Relaxed structures from a DFT study of these cases:
- the reaction [C6H6N]* + MoO2Cl2 → Cl* + [C6H6N]MoO2Cl at a full inhibitor layer of aniline (bound by aniline + OH* → C6H6N* + H2O; 2.7 per nm²), less one molecule per cell, on amorphous TiO2 with 4.1 OH per nm²
- MoO2Cl2 adsorbed on a full inhibitor layer of aniline (bound by aniline + OH* → C6H6N* + H2O; 2.7 per nm²), less one molecule per cell, on amorphous TiO2 with 4.1 OH per nm²
- the reaction O-H* + MoO2Cl2 → O-MoO2Cl* + HCl at a full inhibitor layer of aniline (bound by aniline + OH* → C6H6N* + H2O; 2.7 per nm²), less one molecule per cell, on amorphous TiO2 with 4.1 OH per nm²
- the reaction O-H* + MoO2Cl2 → O-MoO2Cl* + HCl at a full inhibitor layer of aniline (bound by aniline + OH* → C6H6N* + H2O; 2.7 per nm²) on amorphous TiO2 with 4.1 OH per nm²
- MoO2Cl2 adsorbed on a full inhibitor layer of aniline (bound by aniline + OH* → C6H6N* + H2O; 2.7 per nm²) on amorphous TiO2 with 4.1 OH per nm²
- the reaction [C6H6N]* + MoO2Cl2 → Cl* + [C6H6N]MoO2Cl at a full inhibitor layer of aniline (bound by aniline + OH* → C6H6N* + H2O; 2.7 per nm²) on amorphous TiO2 with 4.1 OH per nm²

They can include metastable forms and reference structures, such as a clean host or a free molecule. Learned potentials proposed many of the starting structures, and made any amorphous part.

A slab (C18Cl2H21MoN3O74Ti36), relaxed in r2SCAN+rVV10 with the first 47 atoms held:
155
Lattice="13 0 0 -6.5 11.2583 0 0 0 27.5" pbc="T T F"
O 7.145 3.862 6
O -3.152 5.491 6.403
O 4.19 3.112 6.476
O 3.922 0.177 6.751
Ti 8.773 4.061 6.781
O -2.293 8.465 6.923
O 9.6 2.466 7.042
Ti 5.65 3.967 7.069
Ti -2.344 6.75 7.476
Ti 3.905 1.723 7.724
O 5.365 5.664 7.66
Ti -2.189 10.043 7.885
O -0.652 6.258 7.987
Ti 9.406 1.253 8.396
O 8.118 4.448 8.43
O 4.618 8.38 8.356
O 4.009 11.092 8.418
O 5.609 2.754 8.466
O 7.615 0.843 8.588
O 2.293 1.978 8.579
O -0.467 9.516 8.633
O -3.709 9.711 8.83
Ti 5.281 6.845 9.042
O 4.681 0.531 9.054
O -3.212 6.684 9.059
O 7.301 7.459 9.077
O 1.489 4.777 9.332
O 6.505 10.214 9.357
Ti 4.756 9.804 9.48
Ti 6.247 1.338 9.596
Ti 8.244 5.801 9.605
Ti 0.101 5.889 9.558
Ti -5.105 9.102 9.731
O 9.809 2.031 9.945
O 3.756 6.204 9.909
Ti 1.299 1.832 10.098
Ti 0.307 9.35 10.187
O 2.165 9.78 10.227
O -0.526 1.768 10.281
O 6.402 5.481 10.282
O 0.693 7.411 10.531
Ti 2.87 4.807 10.566
O -1.097 5.112 10.661
O 4.293 3.589 10.766
O 5.373 8.192 10.752
O -0.17 11.157 10.923
O 1.778 0.325 10.963
O 6.783 2.562 11.071
Ti 10.988 1.416 11.194
O 8.889 5.027 11.154
O 1.809 3.087 11.335
O -1.38 8.979 11.277
O 4.384 10.719 11.277
Ti 5.813 4.251 11.434
O -4.383 8.759 11.424
Ti -2.463 4.951 11.822
Ti 2.66 10.139 11.954
O 10.711 3.048 12.129
O 1.979 5.53 12.094
O 8.776 0.726 12.16
Ti 1.525 7.303 12.285
Ti -2.835 8.59 12.326
O 4.711 5.603 12.352
Ti 5.066 7.523 12.375
O 3.131 8.156 12.357
O 0.931 9.348 12.433
O -2.454 6.768 12.51
Ti -0.751 10.413 12.642
Ti 2.131 0.071 12.732
Ti 7.448 1.836 12.687
O -2.703 10.619 12.718
O 6.81 7.012 12.969
O 11.932 1.179 13.12
Ti 1.859 3.385 13.205
O 6.34 3.877 13.303
O 6.281 0.724 13.496
O 2.094 1.639 13.572
O 5.425 8.962 13.558
O -5.619 10.316 13.583
Ti -1.449 3.01 13.85
O -2.258 4.741 13.76
O 0.513 6.857 13.837
O 0.238 3.749 13.897
H 0.287 5.916 13.938
Ti 7.311 8.351 14.025
O -1.195 9.162 13.977
Ti 5.399 10.819 13.996
O 8.371 2.586 14.139
O -3.784 8.186 14.06
O 3.485 10.569 14.115
O 3.263 3.992 14.187
Ti 4.764 4.949 14.168
Ti -2.936 6.429 14.397
O 4.299 6.671 14.614
Ti 7.482 4.178 15.025
O 8.514 5.629 14.979
H 7.1 0.384 15.106
Ti -0.355 8.19 15.253
O 1.411 8.852 15.319
O 10.767 2.481 15.362
O -1.611 6.803 15.497
O 5.887 4.729 15.646
O 7.874 0.369 15.7
O 6.766 7.973 15.726
Ti 2.667 10.028 15.716
Ti 9.067 1.915 15.814
N 5.955 11.159 15.839
Ti 5.029 7.502 16.083
C 0.641 0.583 16.241
H -4.66 10.06 16.211
O 4.077 9.003 16.307
H 5.944 10.232 16.271
C -4.662 11.131 16.368
C 0.634 1.949 16.524
H -0.299 2.495 16.506
O 8.172 3.252 16.525
H 10.984 0.416 16.622
H -3.313 8.386 16.557
C 3.015 0.523 16.711
H -2.57 11.207 16.804
O 10.006 0.441 16.859
C 3.012 1.896 16.94
C 1.816 2.599 16.861
H 2.266 7.235 16.988
N -0.741 8.907 17.006
H 1.796 3.661 17.079
H 3.929 2.413 17.197
H 0.107 9.268 17.437
C -3.048 8.423 17.605
N 4.72 6.462 17.662
C 2.299 6.531 17.812
O 1.991 9.865 17.864
H 5.518 5.921 17.985
C -1.725 8.713 17.964
H 0.171 6.51 18.062
C 3.539 6.047 18.26
H 7.965 8.014 18.266
C 1.12 6.118 18.415
C -4.018 8.228 18.576
Mo 2.909 10.798 18.985
Cl 5.144 10.45 19.084
Cl 8.606 1.63 19.272
C 3.55 5.122 19.316
C -1.413 8.814 19.331
C 1.142 5.208 19.468
H -0.39 9.03 19.625
H 4.499 4.734 19.67
C 2.365 4.712 19.908
H 0.219 4.89 19.935
C -3.699 8.325 19.926
C -2.39 8.623 20.294
O 2.462 10.143 20.456
H 2.399 3.997 20.721
H -4.461 8.177 20.681
H -2.126 8.705 21.342

A slab (C18Cl2H21MoN3O74Ti36), relaxed in r2SCAN+rVV10 with the first 47 atoms held:
155
Lattice="13 0 0 -6.5 11.2583 0 0 0 27.5" pbc="T T F"
O 7.145 3.862 6
O -3.152 5.491 6.403
O 4.19 3.112 6.476
O 3.922 0.177 6.751
Ti 8.773 4.061 6.781
O -2.293 8.465 6.923
O 9.6 2.466 7.042
Ti 5.65 3.967 7.069
Ti -2.344 6.75 7.476
Ti 3.905 1.723 7.724
O 5.365 5.664 7.66
Ti -2.189 10.043 7.885
O -0.652 6.258 7.987
Ti 9.406 1.253 8.396
O 8.118 4.448 8.43
O 4.618 8.38 8.356
O 4.009 11.092 8.418
O 5.609 2.754 8.466
O 7.615 0.843 8.588
O 2.293 1.978 8.579
O -0.467 9.516 8.633
O -3.709 9.711 8.83
Ti 5.281 6.845 9.042
O 4.681 0.531 9.054
O -3.212 6.684 9.059
O 7.301 7.459 9.077
O 1.489 4.777 9.332
O 6.505 10.214 9.357
Ti 4.756 9.804 9.48
Ti 6.247 1.338 9.596
Ti 8.244 5.801 9.605
Ti 0.101 5.889 9.558
Ti -5.105 9.102 9.731
O 9.809 2.031 9.945
O 3.756 6.204 9.909
Ti 1.299 1.832 10.098
Ti 0.307 9.35 10.187
O 2.165 9.78 10.227
O -0.526 1.768 10.281
O 6.402 5.481 10.282
O 0.693 7.411 10.531
Ti 2.87 4.807 10.566
O -1.097 5.112 10.661
O 4.293 3.589 10.766
O 5.373 8.192 10.752
O -0.17 11.157 10.923
O 1.778 0.325 10.963
O 6.8 2.559 11.099
Ti 10.984 1.426 11.203
O 8.893 5.05 11.164
O 1.806 3.082 11.342
O -1.374 8.993 11.283
O 4.386 10.736 11.27
Ti 5.821 4.23 11.412
O -4.385 8.779 11.426
Ti -2.456 4.972 11.832
Ti 2.669 10.142 11.979
O 10.695 3.069 12.137
O 1.947 5.524 12.092
O 8.8 0.749 12.195
O 4.663 5.587 12.274
Ti 1.509 7.3 12.295
O 3.119 8.148 12.324
Ti -2.832 8.61 12.318
Ti 5.058 7.522 12.37
O 0.933 9.37 12.442
O -2.423 6.79 12.511
Ti -0.715 10.453 12.637
Ti 2.133 0.054 12.739
Ti 7.486 1.861 12.737
O -2.684 10.61 12.764
O 6.792 6.971 12.976
O 11.894 1.202 13.149
Ti 1.818 3.358 13.205
O 6.25 3.899 13.333
O 6.275 0.759 13.458
O 5.481 8.963 13.479
O 2.1 1.623 13.599
O -5.584 10.33 13.637
O -2.234 4.77 13.777
O 0.488 6.907 13.85
Ti -1.5 3.012 13.87
O 0.21 3.689 13.951
H 0.275 5.967 13.97
O -3.783 8.202 14.045
Ti 7.295 8.32 14.036
O -1.131 9.149 14.004
O 3.473 10.434 14.014
Ti 5.369 10.799 13.974
Ti 4.686 4.973 14.051
O 8.345 2.723 14.171
O 3.195 3.99 14.204
Ti -2.913 6.479 14.394
O 4.205 6.69 14.462
O 8.519 5.672 14.918
Ti 7.399 4.316 14.994
Ti -0.413 8.259 15.342
H -2.352 10.901 15.338
O 10.733 2.506 15.425
O 1.43 8.804 15.438
H 3.917 2.08 15.56
O 5.82 5.104 15.58
O -1.661 6.847 15.573
O 6.735 7.861 15.705
Ti 2.809 9.814 15.686
O 8.247 0.395 15.773
N 5.75 10.935 15.824
Ti 9.022 2.121 15.921
H 0.113 2.233 15.981
C 4.654 0.166 16.14
Ti 5.087 7.119 16.05
O 4.157 8.702 16.146
H 5.494 9.991 16.144
H 7.399 0.285 16.247
H 2.823 5.163 16.247
C 4.531 1.54 16.272
H 0.376 5.161 16.352
O 8.029 3.465 16.52
C 0.196 0.208 16.706
C 0.563 1.558 16.694
N -0.889 9.321 16.889
C 2.328 5.738 17.018
C -1.074 10.685 17.049
C 0.941 5.734 17.08
C 5.156 2.218 17.317
H 5.057 3.293 17.415
C 1.478 2.041 17.615
H 1.744 3.092 17.6
H 7.042 9.561 17.64
C -5.704 10.614 17.647
H -0.47 8.913 17.723
O 2.917 10.392 17.657
O 9.679 1.65 17.812
N 4.469 6.522 17.809
C 3.093 6.449 17.957
C 6.037 0.116 18.116
C 0.274 6.411 18.099
C 5.902 1.493 18.242
H 10.167 2.398 18.186
H -0.807 6.382 18.155
C 2.05 1.196 18.56
H 4.913 6.945 18.62
C -4.788 11.108 18.562
H 0.127 10.818 18.838
Mo 9.998 0.039 19.047
C 2.409 7.1 19.002
H 6.393 2 19.065
C 1.026 7.077 19.067
H 2.767 1.583 19.272
H -4.34 10.434 19.282
H 2.98 7.63 19.756
Cl 11.565 1.58 19.869
H 0.528 7.577 19.891
Cl 4.841 9.632 19.882
O 8.724 0.092 20.122

A slab (C18Cl2H21MoN3O74Ti36), relaxed in r2SCAN+rVV10 with the first 47 atoms held:
155
Lattice="13 0 0 -6.5 11.2583 0 0 0 27.5" pbc="T T F"
O 7.145 3.862 6
O -3.152 5.491 6.403
O 4.19 3.112 6.476
O 3.922 0.177 6.751
Ti 8.773 4.061 6.781
O -2.293 8.465 6.923
O 9.6 2.466 7.042
Ti 5.65 3.967 7.069
Ti -2.344 6.75 7.476
Ti 3.905 1.723 7.724
O 5.365 5.664 7.66
Ti -2.189 10.043 7.885
O -0.652 6.258 7.987
Ti 9.406 1.253 8.396
O 8.118 4.448 8.43
O 4.618 8.38 8.356
O 4.009 11.092 8.418
O 5.609 2.754 8.466
O 7.615 0.843 8.588
O 2.293 1.978 8.579
O -0.467 9.516 8.633
O -3.709 9.711 8.83
Ti 5.281 6.845 9.042
O 4.681 0.531 9.054
O -3.212 6.684 9.059
O 7.301 7.459 9.077
O 1.489 4.777 9.332
O 6.505 10.214 9.357
Ti 4.756 9.804 9.48
Ti 6.247 1.338 9.596
Ti 8.244 5.801 9.605
Ti 0.101 5.889 9.558
Ti -5.105 9.102 9.731
O 9.809 2.031 9.945
O 3.756 6.204 9.909
Ti 1.299 1.832 10.098
Ti 0.307 9.35 10.187
O 2.165 9.78 10.227
O -0.526 1.768 10.281
O 6.402 5.481 10.282
O 0.693 7.411 10.531
Ti 2.87 4.807 10.566
O -1.097 5.112 10.661
O 4.293 3.589 10.766
O 5.373 8.192 10.752
O -0.17 11.157 10.923
O 1.778 0.325 10.963
O 6.801 2.553 11.104
Ti 10.982 1.423 11.205
O 8.893 5.05 11.165
O 1.81 3.079 11.347
O -1.38 8.995 11.261
O 4.384 10.732 11.272
Ti 5.819 4.227 11.412
O -4.385 8.792 11.431
Ti -2.456 4.969 11.832
Ti 2.667 10.14 11.982
O 10.696 3.067 12.137
O 1.941 5.529 12.087
O 8.808 0.754 12.2
O 4.65 5.579 12.284
Ti 1.503 7.296 12.298
O 3.111 8.143 12.317
Ti -2.821 8.614 12.317
Ti 5.05 7.512 12.361
O 0.925 9.372 12.438
O -2.414 6.791 12.506
Ti -0.719 10.464 12.614
Ti 2.118 0.033 12.735
O -2.683 10.63 12.745
Ti 7.501 1.869 12.75
O 6.782 6.955 12.964
O 11.87 1.192 13.162
Ti 1.812 3.33 13.215
O 6.243 3.89 13.321
O 6.303 0.745 13.469
O 5.465 8.936 13.49
O 2.076 1.595 13.601
O -5.608 10.312 13.63
O -2.243 4.766 13.776
Ti -1.505 3.003 13.873
O 0.196 3.679 13.937
O 0.495 6.894 13.872
O -1.182 9.13 13.948
H 0.267 5.956 13.982
O -3.779 8.202 14.038
Ti 7.295 8.304 14.025
O 3.467 10.407 14.014
Ti 5.352 10.777 13.979
Ti 4.657 4.967 14.063
O 8.339 2.732 14.196
O 3.192 3.954 14.209
Ti -2.9 6.484 14.384
O 4.145 6.667 14.489
Ti 7.401 4.348 14.937
O 8.519 5.71 14.88
H -2.008 11.031 15.249
Ti -0.452 8.271 15.298
O 10.729 2.515 15.448
O 1.375 8.853 15.364
O 5.838 5.107 15.548
H 4.409 2.202 15.567
O -1.635 6.835 15.574
O 6.738 7.855 15.689
Ti 2.766 9.818 15.692
H 7.322 0.366 15.817
O 8.293 0.443 15.752
N 5.739 10.922 15.834
Ti 9.043 2.182 15.993
Ti 5.071 7.143 16.036
C 4.93 0.213 16.134
H -0.016 2.242 16.093
O 4.096 8.695 16.164
H 5.498 9.984 16.175
C 4.883 1.587 16.326
H 2.32 6.513 16.262
O 8.012 3.556 16.52
C 0.278 0.18 16.626
C 0.567 1.545 16.677
N -0.946 9.26 16.891
H 0.066 5.843 17.005
C -1.021 10.626 17.112
C 2.177 6.128 17.267
H 7.326 9.494 17.37
C -5.47 10.558 17.419
C 1.557 2.021 17.524
C 5.378 2.159 17.492
H 1.761 3.085 17.559
H 5.332 3.232 17.641
C 0.907 5.763 17.689
N 4.549 6.361 17.716
O 2.662 10.204 17.741
O 9.559 1.708 17.845
H -0.747 8.754 17.753
H 7.706 4.255 18.002
C 3.285 5.987 18.126
C 2.27 1.148 18.337
C -4.487 11.043 18.267
C -0.546 11.213 18.299
H 5.28 6.063 18.36
C 5.907 1.33 18.479
Mo 9.631 0.23 18.832
H -3.923 10.349 18.88
H 3.033 1.528 19.004
C 0.697 5.252 18.967
H -0.128 10.579 19.074
Cl 7.442 4.852 19.153
H -0.296 4.962 19.285
H 6.292 1.758 19.398
C 3.065 5.442 19.403
Cl 5.176 11.145 19.689
C 1.789 5.089 19.814
O 8.527 0.307 20.098
H 3.911 5.311 20.07
H 1.647 4.675 20.806

A slab (C18ClH20MoN3O74Ti36), relaxed in r2SCAN+rVV10 with the first 47 atoms held:
153
Lattice="13 0 0 -6.5 11.2583 0 0 0 27.5" pbc="T T F"
O 7.145 3.862 6
O -3.152 5.491 6.403
O 4.19 3.112 6.476
O 3.922 0.177 6.751
Ti 8.773 4.061 6.781
O -2.293 8.465 6.923
O 9.6 2.466 7.042
Ti 5.65 3.967 7.069
Ti -2.344 6.75 7.476
Ti 3.905 1.723 7.724
O 5.365 5.664 7.66
Ti -2.189 10.043 7.885
O -0.652 6.258 7.987
Ti 9.406 1.253 8.396
O 8.118 4.448 8.43
O 4.618 8.38 8.356
O 4.009 11.092 8.418
O 5.609 2.754 8.466
O 7.615 0.843 8.588
O 2.293 1.978 8.579
O -0.467 9.516 8.633
O -3.709 9.711 8.83
Ti 5.281 6.845 9.042
O 4.681 0.531 9.054
O -3.212 6.684 9.059
O 7.301 7.459 9.077
O 1.489 4.777 9.332
O 6.505 10.214 9.357
Ti 4.756 9.804 9.48
Ti 6.247 1.338 9.596
Ti 8.244 5.801 9.605
Ti 0.101 5.889 9.558
Ti -5.105 9.102 9.731
O 9.809 2.031 9.945
O 3.756 6.204 9.909
Ti 1.299 1.832 10.098
Ti 0.307 9.35 10.187
O 2.165 9.78 10.227
O -0.526 1.768 10.281
O 6.402 5.481 10.282
O 0.693 7.411 10.531
Ti 2.87 4.807 10.566
O -1.097 5.112 10.661
O 4.293 3.589 10.766
O 5.373 8.192 10.752
O -0.17 11.157 10.923
O 1.778 0.325 10.963
O 6.799 2.553 11.106
Ti 10.982 1.424 11.204
O 8.889 5.044 11.162
O 1.809 3.078 11.349
O -1.382 8.995 11.261
O 4.385 10.732 11.27
Ti 5.82 4.227 11.414
O -4.388 8.799 11.434
Ti -2.458 4.967 11.827
Ti 2.668 10.143 11.98
O 10.694 3.067 12.136
O 1.944 5.529 12.087
O 8.807 0.755 12.194
O 4.656 5.58 12.283
Ti 1.502 7.296 12.297
O 3.11 8.143 12.317
Ti -2.821 8.614 12.317
Ti 5.048 7.513 12.361
O 0.923 9.371 12.435
O -2.431 6.791 12.498
Ti -0.718 10.464 12.614
Ti 2.122 0.036 12.735
O -2.68 10.631 12.749
Ti 7.502 1.87 12.751
O 6.786 6.961 12.96
O 11.876 1.194 13.16
Ti 1.818 3.332 13.217
O 6.239 3.886 13.331
O 6.309 0.739 13.474
O 5.469 8.944 13.484
O 2.082 1.597 13.604
O -5.605 10.317 13.635
O -2.231 4.773 13.767
Ti -1.499 3.008 13.871
O 0.204 3.682 13.942
O 0.482 6.877 13.863
O -1.183 9.124 13.95
H 0.241 5.94 13.953
O -3.784 8.201 14.04
Ti 7.296 8.31 14.016
O 3.469 10.414 14.002
Ti 5.355 10.784 13.978
Ti 4.671 4.962 14.063
O 8.34 2.727 14.192
O 3.197 3.96 14.212
Ti -2.913 6.477 14.38
O 4.163 6.676 14.476
O 8.518 5.691 14.891
Ti 7.403 4.325 14.976
Ti -0.447 8.252 15.287
O 1.385 8.833 15.323
H -1.991 11.018 15.265
O 10.732 2.542 15.441
H 4.433 2.188 15.591
O 5.827 5.107 15.562
O -1.65 6.833 15.569
O 8.29 0.432 15.748
O 6.737 7.858 15.689
Ti 2.758 9.812 15.67
H 7.317 0.362 15.775
N 5.738 10.948 15.835
Ti 9.046 2.175 15.996
Ti 5.076 7.15 16.024
H 2.391 6.356 16.146
O 4.109 8.711 16.139
C 4.95 0.196 16.151
H -0.15 2.286 16.237
H 5.517 10.002 16.17
C 4.908 1.57 16.346
O 8.02 3.522 16.525
C 0.28 0.216 16.621
C 0.495 1.589 16.751
H 0.1 5.784 16.831
N -0.91 9.241 16.894
C -0.991 10.605 17.12
C 2.187 6.125 17.187
H 7.453 9.522 17.226
C -5.397 10.59 17.336
C 5.413 2.138 17.51
C 1.485 2.066 17.601
C 0.891 5.819 17.574
H 1.629 3.136 17.7
H 5.38 3.212 17.653
N 4.525 6.432 17.741
H -0.671 8.736 17.746
O 2.616 10.151 17.731
O 9.632 1.636 17.825
C 3.236 6.121 18.127
C -4.417 11.076 18.186
C 2.27 1.186 18.336
C -0.514 11.188 18.309
C 5.943 1.304 18.492
H 5.202 6.279 18.481
H -3.795 10.378 18.736
Mo 9.66 0.158 18.807
C 0.593 5.508 18.899
H 3.032 1.564 19.005
H -0.089 10.552 19.078
H -0.419 5.258 19.189
H 6.335 1.724 19.411
C 2.927 5.783 19.455
Cl 5.204 10.967 19.629
C 1.626 5.486 19.831
O 8.585 0.286 20.097
H 3.723 5.763 20.192
H 1.418 5.23 20.863

A slab (C18H21N3O72Ti36), relaxed in r2SCAN+rVV10 with the first 47 atoms held:
150
Lattice="13 0 0 -6.5 11.2583 0 0 0 30" pbc="T T F"
O 7.145 3.862 6
O -3.152 5.491 6.403
O 4.19 3.112 6.476
O 3.922 0.177 6.751
Ti 8.773 4.061 6.781
O -2.293 8.465 6.923
O 9.6 2.466 7.042
Ti 5.65 3.967 7.07
Ti -2.344 6.75 7.475
Ti 3.905 1.723 7.724
O 5.365 5.664 7.66
Ti -2.189 10.043 7.885
O -0.652 6.258 7.987
Ti 9.406 1.253 8.396
O 8.118 4.448 8.43
O 4.618 8.38 8.356
O 4.009 11.092 8.418
O 5.609 2.754 8.466
O 7.615 0.843 8.588
O 2.293 1.978 8.579
O -0.467 9.516 8.633
O -3.709 9.711 8.83
Ti 5.281 6.845 9.042
O 4.681 0.531 9.054
O -3.212 6.684 9.059
O 7.301 7.459 9.077
O 1.489 4.777 9.332
O 6.505 10.214 9.357
Ti 4.756 9.804 9.48
Ti 6.247 1.338 9.596
Ti 8.244 5.801 9.605
Ti 0.101 5.889 9.558
Ti -5.105 9.102 9.731
O 9.809 2.031 9.945
O 3.756 6.204 9.909
Ti 1.299 1.832 10.098
Ti 0.307 9.35 10.187
O 2.165 9.78 10.227
O -0.526 1.768 10.281
O 6.402 5.481 10.282
O 0.693 7.411 10.531
Ti 2.87 4.807 10.566
O -1.097 5.112 10.661
O 4.293 3.589 10.766
O 5.373 8.192 10.752
O -0.17 11.157 10.923
O 1.778 0.325 10.963
O 6.788 2.579 11.069
Ti 10.989 1.419 11.195
O 8.9 5.04 11.158
O 1.805 3.091 11.328
O -1.36 8.97 11.329
O 4.392 10.726 11.27
Ti 5.807 4.258 11.441
O -4.404 8.713 11.417
Ti -2.455 4.946 11.832
Ti 2.669 10.142 11.956
O 10.7 3.044 12.145
O 1.963 5.516 12.105
O 8.784 0.727 12.167
O 4.691 5.605 12.344
Ti 1.535 7.312 12.285
O 3.143 8.145 12.342
Ti -2.869 8.569 12.314
Ti 5.085 7.521 12.378
O 0.954 9.345 12.449
O -2.424 6.761 12.529
Ti 2.158 0.098 12.734
Ti 7.453 1.846 12.673
Ti -0.747 10.394 12.669
O -2.712 10.564 12.738
O 6.815 6.995 12.99
O 11.953 1.19 13.118
Ti 1.859 3.425 13.194
O 6.311 3.9 13.324
O 6.252 0.765 13.454
O 5.47 8.974 13.527
O 2.164 1.676 13.559
O -5.567 10.343 13.607
O -2.243 4.735 13.779
Ti -1.474 2.998 13.878
O 0.238 3.701 13.923
O 0.563 6.934 13.879
H 0.302 6.005 13.987
Ti 7.316 8.347 14.045
O 3.491 10.487 14.038
Ti 5.464 10.823 13.974
O 8.365 2.626 14.124
O -3.756 8.182 14.055
O -1.076 9.296 14.121
O 3.227 4.044 14.229
Ti 4.75 4.976 14.167
Ti -2.909 6.431 14.416
O 4.306 6.715 14.585
H 7.087 0.361 14.967
Ti 7.465 4.195 15.045
O 8.541 5.609 15.002
O 10.753 2.426 15.387
Ti -0.316 8.228 15.364
O -1.566 6.814 15.484
O 7.857 0.34 15.566
O 1.437 8.858 15.565
Ti 2.728 10.072 15.645
H 0.492 2.242 15.655
O 5.869 4.805 15.658
O 6.752 7.96 15.711
Ti 9.021 1.896 15.793
N 5.93 11.042 15.808
Ti 4.993 7.501 16.1
H 5.621 10.155 16.216
C 0.922 1.617 16.422
O 4.087 9.018 16.386
O 8.109 3.216 16.528
H -3.377 8.385 16.524
C 0.446 0.318 16.606
O 9.779 0.366 16.861
H 10.744 0.409 16.958
H 2.301 3.122 17.049
N -0.82 8.845 17.133
C 1.943 2.112 17.217
H 5.119 5.546 17.568
C -3.128 8.201 17.561
H -0.022 9.217 17.64
C -5.496 10.791 17.626
N 4.727 6.478 17.691
H 7.152 9.776 17.772
C -1.829 8.482 18.014
H 7.92 7.494 18.051
C 2.502 1.323 18.218
C 2.026 0.032 18.419
C -4.096 7.736 18.437
C 3.826 6.537 18.75
H 3.304 1.709 18.836
H 3.717 8.683 18.798
H 3.738 4.402 18.991
C 3.347 7.763 19.233
H -4.043 10.656 19.184
C 3.366 5.356 19.351
C -1.568 8.362 19.389
C -3.819 7.594 19.792
H -0.57 8.581 19.756
C 2.42 7.795 20.263
C -2.552 7.931 20.263
C 2.437 5.4 20.38
H 8.419 7.234 20.472
H 2.072 8.755 20.628
H 2.088 4.474 20.82
C 1.952 6.619 20.84
H -2.323 7.837 21.318
H 1.225 6.652 21.642

A slab (C18Cl2H21MoN3O74Ti36), relaxed in r2SCAN+rVV10 with the first 47 atoms held:
155
Lattice="13 0 0 -6.5 11.2583 0 0 0 27.5" pbc="T T F"
O 7.145 3.862 6
O -3.152 5.491 6.403
O 4.19 3.112 6.476
O 3.922 0.177 6.751
Ti 8.773 4.061 6.781
O -2.293 8.465 6.923
O 9.6 2.466 7.042
Ti 5.65 3.967 7.069
Ti -2.344 6.75 7.476
Ti 3.905 1.723 7.724
O 5.365 5.664 7.66
Ti -2.189 10.043 7.885
O -0.652 6.258 7.987
Ti 9.406 1.253 8.396
O 8.118 4.448 8.43
O 4.618 8.38 8.356
O 4.009 11.092 8.418
O 5.609 2.754 8.466
O 7.615 0.843 8.588
O 2.293 1.978 8.579
O -0.467 9.516 8.633
O -3.709 9.711 8.83
Ti 5.281 6.845 9.042
O 4.681 0.531 9.054
O -3.212 6.684 9.059
O 7.301 7.459 9.077
O 1.489 4.777 9.332
O 6.505 10.214 9.357
Ti 4.756 9.804 9.48
Ti 6.247 1.338 9.596
Ti 8.244 5.801 9.605
Ti 0.101 5.889 9.558
Ti -5.105 9.102 9.731
O 9.809 2.031 9.945
O 3.756 6.204 9.909
Ti 1.299 1.832 10.098
Ti 0.307 9.35 10.187
O 2.165 9.78 10.227
O -0.526 1.768 10.281
O 6.402 5.481 10.282
O 0.693 7.411 10.531
Ti 2.87 4.807 10.566
O -1.097 5.112 10.661
O 4.293 3.589 10.766
O 5.373 8.192 10.752
O -0.17 11.157 10.923
O 1.778 0.325 10.963
O 6.781 2.562 11.071
O 8.897 5.023 11.149
Ti 10.994 1.425 11.208
O -1.415 8.985 11.209
O 1.797 3.103 11.317
O 4.37 10.729 11.281
Ti 5.81 4.255 11.437
O -4.395 8.788 11.432
Ti -2.455 4.939 11.833
Ti 2.659 10.134 11.969
O 1.976 5.52 12.11
O 8.748 0.712 12.174
O 10.696 3.048 12.159
Ti 1.519 7.303 12.284
Ti -2.825 8.572 12.308
O 4.715 5.606 12.357
Ti 5.091 7.534 12.386
O 3.119 8.151 12.364
O 0.907 9.352 12.411
O -2.484 6.755 12.511
Ti -0.772 10.456 12.571
Ti 2.129 0.052 12.731
Ti 7.439 1.843 12.692
O -2.689 10.612 12.73
O 6.815 7.032 13.003
O 11.92 1.184 13.14
Ti 1.873 3.409 13.187
O 6.314 3.862 13.316
O 6.228 0.733 13.467
O 2.184 1.657 13.495
O 5.429 8.973 13.545
O -5.592 10.343 13.652
O -2.172 4.772 13.778
O 0.469 6.851 13.824
O -1.228 9.017 13.798
Ti -1.452 2.986 13.891
H 0.194 5.922 13.909
O 0.276 3.663 13.969
Ti 5.318 10.812 14.042
O 8.378 2.612 14.106
O -3.799 8.158 14.07
Ti 7.304 8.386 14.075
O 3.257 3.994 14.22
Ti 4.767 4.942 14.164
O 3.461 10.543 14.171
Ti -2.932 6.436 14.424
O 4.277 6.668 14.625
Ti 7.474 4.16 15.048
O 8.563 5.577 15
H 7.015 0.355 15.071
Ti -0.424 8.246 15.145
O 1.333 8.815 15.278
H 0.984 1.752 15.427
O 10.762 2.461 15.396
O 7.824 0.344 15.609
O 5.889 4.79 15.643
O -1.604 6.866 15.555
Ti 9.032 1.85 15.785
O 6.729 7.96 15.757
Ti 2.577 9.977 15.857
N 5.854 10.972 15.884
Ti 5.017 7.447 16.099
C 1.249 1.178 16.3
H 2.53 6.19 16.268
O 4.013 8.939 16.327
H 5.385 10.172 16.318
O 8.103 3.176 16.518
C 0.447 0.092 16.659
H 2.993 2.336 16.729
O 9.837 0.429 16.849
H 10.811 0.465 16.79
H 0.644 4.728 16.801
Cl -1.187 9.736 16.755
C 2.373 1.503 17.042
C 2.515 5.671 17.222
C 1.44 4.849 17.531
O 1.73 9.634 17.737
N 4.71 6.536 17.771
C -5.745 10.646 17.833
C 3.602 5.789 18.111
H 6.617 9.823 18.14
C 2.693 0.782 18.188
H 9.617 4.126 18.234
H -1.066 4.955 18.389
C 9.805 5.172 18.436
C -1.895 5.635 18.523
H 7.725 5.683 18.475
H 5.433 6.505 18.482
H 0.334 6.69 18.521
C 8.739 6.051 18.582
C -4.636 10.998 18.589
C 1.391 4.162 18.742
H 3.573 1.035 18.767
C -1.639 6.991 18.768
N -0.318 7.441 18.771
C -4.011 7.393 18.853
H 0.568 3.496 18.968
C -2.713 7.866 18.96
H 8.165 8.088 18.964
Mo 0.588 9.146 18.973
H -2.528 8.916 19.15
C 3.532 5.103 19.336
H -4.416 10.452 19.499
C 2.44 4.309 19.643
O -0.388 10.368 19.58
H 4.353 5.196 20.039
H 2.417 3.782 20.59
Cl 1.975 8.602 20.682
